Relaxed structures: P4/mmm TlAlF4(001) on Pm-3m LaAlO3(100)

4 cells of TlAlF4(001) on 4 of LaAlO3(100), with [100] along [010]; the film is strained by +4.2% and +4.2% in the plane and −2.4% along its normal. The learned potential PET-MAD placed the film on the substrate, for up to three pairs of terminations. DFT then relaxed up to 6 Å on each side of the interface, with the rest of the substrate held and the rest of the film rigid, and the same atoms of each slab alone.

The strained slab of P4/mmm TlAlF4(001) alone (12 Al, 48 F and 12 Tl atoms), relaxed in r2SCAN+rVV10:
72
Lattice="7.5497 0 0 0 7.5497 0 0 0 30.24" pbc="T T F"
Tl 3.328 1.889 6.599
Tl 7.101 5.664 6.607
F 1.434 0.005 7.276
F 1.437 3.772 7.278
F 5.21 3.784 7.267
F 5.214 7.545 7.275
Al 1.442 0.001 9.013
F 3.331 0.026 9.028
Al 5.217 0.003 9.011
F 1.462 1.889 9.032
F 5.2 1.89 9.018
Al 1.443 3.776 9.015
F 3.331 3.758 9.029
Al 5.219 3.779 9.004
F 7.106 3.798 9.024
F 1.422 5.663 9.021
F 5.24 5.666 9.03
F 7.105 7.534 9.031
F 5.218 0.011 10.758
F 1.448 3.783 10.762
F 5.223 3.775 10.751
F 1.444 7.544 10.761
Tl 3.333 1.889 12.061
Tl 7.108 1.889 12.061
Tl 3.333 5.664 12.061
Tl 7.108 5.664 12.061
F 1.444 0.001 13.374
F 5.219 0.001 13.374
F 1.444 3.776 13.374
F 5.219 3.776 13.374
Al 1.444 0.002 15.121
F 3.332 0.001 15.121
Al 5.219 0.002 15.121
F 7.106 0.001 15.121
F 1.445 1.89 15.121
F 5.22 1.89 15.121
Al 1.444 3.777 15.121
F 3.332 3.776 15.121
Al 5.219 3.777 15.121
F 7.106 3.776 15.121
F 1.445 5.664 15.121
F 5.22 5.664 15.121
F 1.444 0.001 16.867
F 5.219 0.001 16.867
F 1.444 3.776 16.867
F 5.219 3.776 16.867
Tl 3.333 1.889 18.175
Tl 7.108 1.889 18.175
Tl 3.333 5.664 18.175
Tl 7.108 5.664 18.175
F 1.453 0.008 19.487
F 5.221 0.002 19.487
F 1.446 3.777 19.487
F 5.228 3.783 19.487
Al 1.449 0.005 21.236
Al 5.223 0.006 21.236
F 7.111 0.024 21.219
F 1.43 1.893 21.223
F 5.24 1.893 21.215
Al 1.449 3.78 21.236
F 3.336 3.798 21.219
Al 5.224 3.78 21.236
F 7.11 3.76 21.222
F 1.465 5.668 21.215
F 5.205 5.668 21.223
F 3.335 7.535 21.222
F 1.448 0.004 22.978
F 5.22 0.014 22.98
F 1.446 3.789 22.98
F 5.223 3.778 22.978
Tl 7.105 1.905 23.735
Tl 3.33 5.68 23.735

The interface (32 Al, 48 F, 20 La, 60 O and 12 Tl atoms), relaxed in r2SCAN+rVV10:
172
Lattice="7.5497 0 0 0 7.5497 0 0 0 50.4" pbc="T T F"
O 5.663 3.775 6.706
O 1.887 1.883 8.011
La 3.934 3.773 7.999
La 7.397 3.777 7.997
O 1.878 5.673 8.012
O 5.656 1.515 8.16
O 5.662 6.032 8.162
La 3.807 -0.001 8.279
La 7.521 7.549 8.28
O 5.663 3.773 9.791
Al 1.887 1.929 9.943
Al 1.886 5.62 9.943
O 1.889 0 9.978
O 0 1.873 9.992
O 3.774 1.874 9.996
Al 5.662 1.863 10.022
O 0 5.674 9.997
O 3.774 5.673 9.993
Al 5.662 5.685 10.022
O 1.887 3.775 10.077
O 5.662 7.548 10.283
La 0.033 0.003 11.915
La 3.739 0.002 11.914
O 1.886 1.855 11.891
O 5.664 2.01 11.893
La 0.015 3.777 11.884
La 3.756 3.777 11.883
O 5.661 5.537 11.893
O 1.888 5.694 11.892
O 1.887 0 13.78
O 5.662 0 13.78
O 0 1.887 13.78
Al 1.887 1.887 13.78
O 3.775 1.887 13.78
Al 5.662 1.887 13.78
O 1.887 3.775 13.78
O 5.662 3.775 13.78
O 0 5.662 13.78
Al 1.887 5.662 13.78
O 3.775 5.662 13.78
Al 5.662 5.662 13.78
La 0 0 15.668
La 3.775 0 15.668
O 1.887 1.887 15.668
O 5.662 1.887 15.668
La 0 3.775 15.668
La 3.775 3.775 15.668
O 1.887 5.662 15.668
O 5.662 5.662 15.668
O 1.887 0 17.555
O 5.662 0 17.555
O 0 1.887 17.555
Al 1.887 1.887 17.555
O 3.775 1.887 17.555
Al 5.662 1.887 17.555
O 1.887 3.775 17.555
O 5.662 3.775 17.555
O 0 5.662 17.555
Al 1.887 5.662 17.555
O 3.775 5.662 17.555
Al 5.662 5.662 17.555
La 0 0 19.442
La 3.775 0 19.442
O 1.887 1.887 19.442
O 5.662 1.887 19.442
La 0 3.775 19.442
La 3.775 3.775 19.442
O 1.887 5.662 19.442
O 5.662 5.662 19.442
O 5.67 3.775 21.22
O 1.897 0 21.299
O 0 1.862 21.329
Al 1.887 1.877 21.318
O 3.774 1.885 21.334
Al 5.663 1.915 21.345
O 1.878 3.775 21.35
Al 5.663 5.635 21.345
O 0 5.688 21.329
Al 1.887 5.672 21.318
O 3.774 5.665 21.335
O 5.651 0 21.464
La 0.058 0 23.2
O 1.881 1.84 23.218
La 0.062 3.775 23.249
La 3.717 3.775 23.183
O 1.881 5.71 23.218
La 3.706 0 23.266
O 5.672 2.136 23.262
O 5.672 5.414 23.262
O 5.681 0.001 24.863
O 3.861 1.989 25.048
O 1.923 3.774 25.009
O 3.861 5.562 25.048
O 1.869 -0.001 25.063
Al 5.665 1.714 25.066
Al 1.875 1.919 25.112
O 7.469 2.006 25.085
O 7.469 5.545 25.085
Al 1.874 5.631 25.112
Al 5.665 5.836 25.067
Tl 0.07 0 26.884
Tl 3.79 3.775 26.858
F 1.917 1.912 27.195
F 5.67 1.855 27.173
F 1.921 5.637 27.195
F 5.67 5.694 27.174
F 5.663 -0.001 29.025
F 0.029 1.918 29.01
Al 1.916 1.889 28.986
F 3.799 1.867 29.02
Al 5.688 1.886 28.969
F 1.909 3.774 29.018
F 5.723 3.774 28.99
F 0.033 5.633 29.01
Al 1.919 5.66 28.986
F 3.803 5.689 29.019
Al 5.691 5.662 28.969
F 1.941 7.549 29.008
F 1.909 1.886 30.729
F 5.693 1.9 30.716
F 5.694 5.648 30.716
F 1.911 5.668 30.729
Tl 0.026 0 32.018
Tl 3.801 0 32.018
Tl 0.026 3.775 32.018
Tl 3.801 3.775 32.018
F 1.913 1.887 33.331
F 5.687 1.887 33.331
F 1.913 5.662 33.331
F 5.687 5.662 33.331
F 1.914 0.001 35.078
F 5.689 0.001 35.078
F 0.025 1.887 35.078
Al 1.913 1.888 35.078
F 3.8 1.887 35.078
Al 5.688 1.888 35.078
F 1.914 3.775 35.078
F 5.689 3.775 35.078
F 0.025 5.662 35.078
Al 1.913 5.663 35.078
F 3.8 5.662 35.078
Al 5.688 5.663 35.078
F 1.912 1.887 36.824
F 5.687 1.887 36.824
F 1.912 5.662 36.824
F 5.687 5.662 36.824
Tl 0.026 0 38.132
Tl 3.801 0 38.132
Tl 0.026 3.775 38.132
Tl 3.801 3.775 38.132
F 1.922 1.893 39.444
F 5.69 1.887 39.444
F 1.915 5.662 39.444
F 5.697 5.668 39.444
F 1.933 0.004 41.172
F 5.674 0.004 41.181
F 0.029 1.909 41.176
Al 1.917 1.891 41.193
F 3.804 1.871 41.179
Al 5.692 1.891 41.194
F 1.899 3.778 41.181
F 5.708 3.779 41.172
F 0.029 5.646 41.179
Al 1.917 5.666 41.194
F 3.804 5.684 41.176
Al 5.692 5.666 41.193
F 1.917 1.889 42.936
F 5.689 1.9 42.937
F 1.914 5.675 42.937
F 5.691 5.664 42.936
Tl 3.799 0.016 43.692
Tl 0.024 3.791 43.692

The interface (32 Al, 48 F, 20 La, 60 O and 12 Tl atoms), relaxed in r2SCAN+rVV10:
172
Lattice="7.5497 0 0 0 7.5497 0 0 0 50.4" pbc="T T F"
Al 5.663 1.917 7.009
O 0.111 2.016 6.956
O 3.663 2.019 6.954
O 0.109 5.532 6.955
O 3.662 5.53 6.955
Al 5.663 5.633 7.01
O 5.662 7.549 6.967
Al 1.887 1.713 7.115
O 5.663 3.774 7.056
Al 1.886 5.838 7.116
O 1.888 0 7.245
La 3.849 0.001 8.836
La 7.475 0.002 8.836
La 3.841 3.777 8.83
La 7.483 3.776 8.831
O 5.661 1.831 8.852
O 1.887 2.134 8.859
O 1.887 5.41 8.858
O 5.661 5.715 8.852
O 1.886 7.548 10.625
Al 1.888 1.913 10.742
O 3.782 1.868 10.74
O 7.543 1.874 10.74
O 5.661 3.774 10.71
Al 1.888 5.634 10.742
O 3.781 5.678 10.739
O 7.543 5.672 10.74
Al 5.662 1.879 10.761
Al 5.662 5.668 10.76
O 5.666 7.549 10.77
O 1.892 3.774 10.876
La 0 0 12.623
La 3.775 0 12.623
O 1.887 1.887 12.623
O 5.662 1.887 12.623
La 0 3.775 12.623
La 3.775 3.775 12.623
O 1.887 5.662 12.623
O 5.662 5.662 12.623
O 1.887 0 14.51
O 5.662 0 14.51
O 0 1.887 14.51
Al 1.887 1.887 14.51
O 3.775 1.887 14.51
Al 5.662 1.887 14.51
O 1.887 3.775 14.51
O 5.662 3.775 14.51
O 0 5.662 14.51
Al 1.887 5.662 14.51
O 3.775 5.662 14.51
Al 5.662 5.662 14.51
La 0 0 16.398
La 3.775 0 16.398
O 1.887 1.887 16.398
O 5.662 1.887 16.398
La 0 3.775 16.398
La 3.775 3.775 16.398
O 1.887 5.662 16.398
O 5.662 5.662 16.398
O 1.887 0 18.285
O 5.662 0 18.285
O 0 1.887 18.285
Al 1.887 1.887 18.285
O 3.775 1.887 18.285
Al 5.662 1.887 18.285
O 1.887 3.775 18.285
O 5.662 3.775 18.285
O 0 5.662 18.285
Al 1.887 5.662 18.285
O 3.775 5.662 18.285
Al 5.662 5.662 18.285
La 3.808 7.549 20.142
O 5.647 1.857 20.185
O 1.886 2.01 20.185
La 0.001 3.777 20.176
La 3.785 3.777 20.177
O 1.88 5.543 20.18
O 5.653 5.697 20.188
La 7.535 7.548 20.162
O 2.022 0.002 21.791
O 5.8 3.775 22.01
O 5.521 0.007 22.115
O 7.539 1.742 22.071
Al 1.877 1.858 22.067
Al 5.653 1.923 22.104
O 3.769 2.023 22.124
O 3.766 5.536 22.104
Al 5.653 5.636 22.129
Al 1.878 5.7 22.05
O 7.543 5.817 22.079
O 1.741 3.777 22.269
La 3.73 0.025 23.853
La 7.538 0.035 23.888
O 1.887 1.493 23.919
O 1.901 6.029 23.902
O 5.696 1.889 24.043
La 3.573 3.802 24.035
La 7.544 3.812 24.041
O 5.684 5.643 24.049
O 1.797 3.772 25.294
Tl 1.76 5.852 26.517
Tl 5.52 2.276 26.637
F 3.738 0.367 27.018
F 7.324 0.418 27.012
F 7.209 4.308 27.094
F 3.859 4.375 27.106
F 3.65 2.344 28.732
F 1.754 4.218 28.704
Al 3.623 0.437 28.779
Al 7.432 0.435 28.776
F 1.753 0.469 28.751
F 5.529 0.462 28.849
F 7.4 2.341 28.766
Al 3.652 4.23 28.833
Al 7.405 4.227 28.827
F 3.619 6.119 28.932
F 7.425 6.115 28.881
F 5.529 4.202 29.037
F 3.606 0.531 30.527
F 7.452 0.49 30.526
F 3.513 4.156 30.567
F 7.545 4.19 30.563
Tl 1.751 2.325 31.85
Tl 5.526 2.325 31.85
Tl 1.751 6.1 31.85
Tl 5.526 6.1 31.85
F 3.637 0.438 33.162
F 7.412 0.438 33.162
F 3.637 4.213 33.162
F 7.412 4.213 33.162
F 1.75 0.438 34.91
Al 3.637 0.439 34.909
F 5.525 0.438 34.91
Al 7.412 0.439 34.909
F 3.638 2.326 34.909
F 7.413 2.326 34.909
F 1.75 4.213 34.91
Al 3.637 4.213 34.909
F 5.525 4.213 34.91
Al 7.412 4.213 34.909
F 3.638 6.101 34.909
F 7.413 6.101 34.909
F 3.637 0.438 36.655
F 7.412 0.438 36.655
F 3.637 4.213 36.655
F 7.412 4.213 36.655
Tl 1.751 2.325 37.964
Tl 5.526 2.325 37.964
Tl 1.751 6.1 37.964
Tl 5.526 6.1 37.964
F 3.646 0.444 39.275
F 7.414 0.438 39.275
F 3.639 4.213 39.275
F 7.421 4.219 39.275
Al 3.642 0.442 41.024
F 5.528 0.422 41.01
Al 7.416 0.442 41.025
F 1.754 0.46 41.008
F 3.623 2.329 41.012
F 7.433 2.33 41.004
F 1.753 4.197 41.01
Al 3.642 4.217 41.025
F 5.529 4.235 41.008
Al 7.416 4.217 41.024
F 3.658 6.105 41.004
F 7.398 6.104 41.012
F 3.641 0.44 42.767
F 7.413 0.451 42.769
F 3.638 4.225 42.769
F 7.416 4.215 42.767
Tl 1.748 2.341 43.523
Tl 5.523 6.116 43.523
